Relaxed structures: P6/mmm TaB2(0001) on Pna21 ZnSiN2(010)

10 cells of TaB2(0001) on 3 of ZnSiN2(010), with [1-100] along [100]; the film is strained by −2.1% and −2.3% in the plane and +2.1% along its normal. The learned potential PET-MAD placed the film on the substrate, for up to three pairs of terminations. DFT then relaxed up to 6 Å on each side of the interface, with the rest of the substrate held and the rest of the film rigid, and the same atoms of each slab alone.

The strained slab of P6/mmm TaB2(0001) alone (80 B and 40 Ta atoms), relaxed in r2SCAN+rVV10:
120
Lattice="0 5.2289 0 -15.0559 0 0 0 0 25.6" pbc="T T F"
B -14.191 0.277 7.007
B -11.18 0.277 7.007
B -8.169 0.277 7.007
B -5.158 0.277 7.007
B -2.146 0.277 7.007
B -14.191 2.021 7.007
B -11.18 2.021 7.007
B -8.169 2.021 7.007
B -5.158 2.021 7.007
B -2.146 2.021 7.007
B -12.685 2.891 7.007
B -9.674 2.891 7.007
B -6.663 2.891 7.007
B -3.652 2.891 7.007
B -0.641 2.891 7.007
B -12.686 4.636 7.007
B -9.674 4.636 7.007
B -6.663 4.636 7.007
B -3.652 4.636 7.007
B -0.641 4.636 7.007
Ta -12.686 1.149 8.678
Ta -9.674 1.149 8.678
Ta -6.663 1.149 8.678
Ta -3.652 1.149 8.678
Ta -0.641 1.149 8.678
Ta -14.191 3.763 8.678
Ta -11.18 3.763 8.679
Ta -8.169 3.763 8.679
Ta -5.158 3.763 8.678
Ta -2.146 3.763 8.678
B -14.191 0.277 10.323
B -11.18 0.277 10.323
B -8.169 0.277 10.323
B -5.158 0.277 10.323
B -2.146 0.277 10.323
B -14.191 2.021 10.323
B -11.18 2.021 10.323
B -8.169 2.021 10.323
B -5.158 2.021 10.323
B -2.146 2.021 10.323
B -12.686 2.891 10.323
B -9.674 2.891 10.323
B -6.663 2.891 10.323
B -3.652 2.891 10.323
B -0.641 2.891 10.323
B -12.686 4.636 10.323
B -9.674 4.636 10.323
B -6.663 4.636 10.323
B -3.652 4.636 10.323
B -0.641 4.636 10.323
Ta -12.686 1.149 12.004
Ta -9.674 1.149 12.004
Ta -6.663 1.149 12.004
Ta -3.652 1.149 12.004
Ta -0.641 1.149 12.004
Ta -14.191 3.763 12.004
Ta -11.18 3.763 12.004
Ta -8.169 3.763 12.004
Ta -5.158 3.763 12.004
Ta -2.146 3.763 12.004
B -14.191 0.278 13.694
B -11.18 0.278 13.694
B -8.169 0.278 13.694
B -5.158 0.278 13.694
B -2.146 0.278 13.694
B -14.191 2.021 13.694
B -11.18 2.021 13.694
B -8.169 2.021 13.694
B -5.158 2.021 13.694
B -2.146 2.021 13.694
B -12.686 2.892 13.694
B -9.674 2.892 13.694
B -6.663 2.892 13.694
B -3.652 2.892 13.694
B -0.641 2.892 13.694
B -12.686 4.635 13.694
B -9.674 4.635 13.694
B -6.663 4.635 13.694
B -3.652 4.635 13.694
B -0.641 4.635 13.694
Ta -12.685 1.148 15.401
Ta -9.674 1.148 15.401
Ta -6.662 1.148 15.401
Ta -3.651 1.148 15.401
Ta -0.64 1.148 15.401
Ta -14.19 3.762 15.401
Ta -11.179 3.762 15.401
Ta -8.168 3.762 15.401
Ta -5.157 3.762 15.401
Ta -2.146 3.762 15.401
B -14.192 0.277 17.054
B -11.181 0.277 17.054
B -8.17 0.277 17.054
B -5.159 0.277 17.054
B -2.148 0.277 17.054
B -14.192 2.021 17.054
B -11.181 2.021 17.054
B -8.169 2.021 17.054
B -5.158 2.021 17.054
B -2.147 2.021 17.054
B -12.687 2.891 17.054
B -9.676 2.891 17.054
B -6.664 2.891 17.054
B -3.653 2.891 17.054
B -0.642 2.891 17.054
B -12.686 4.635 17.054
B -9.675 4.635 17.054
B -6.664 4.635 17.054
B -3.653 4.635 17.054
B -0.641 4.635 17.054
Ta -12.687 1.149 18.623
Ta -9.676 1.149 18.623
Ta -6.665 1.149 18.623
Ta -3.654 1.149 18.623
Ta -0.642 1.149 18.623
Ta -14.193 3.763 18.623
Ta -11.181 3.763 18.623
Ta -8.17 3.763 18.623
Ta -5.159 3.763 18.623
Ta -2.148 3.763 18.623
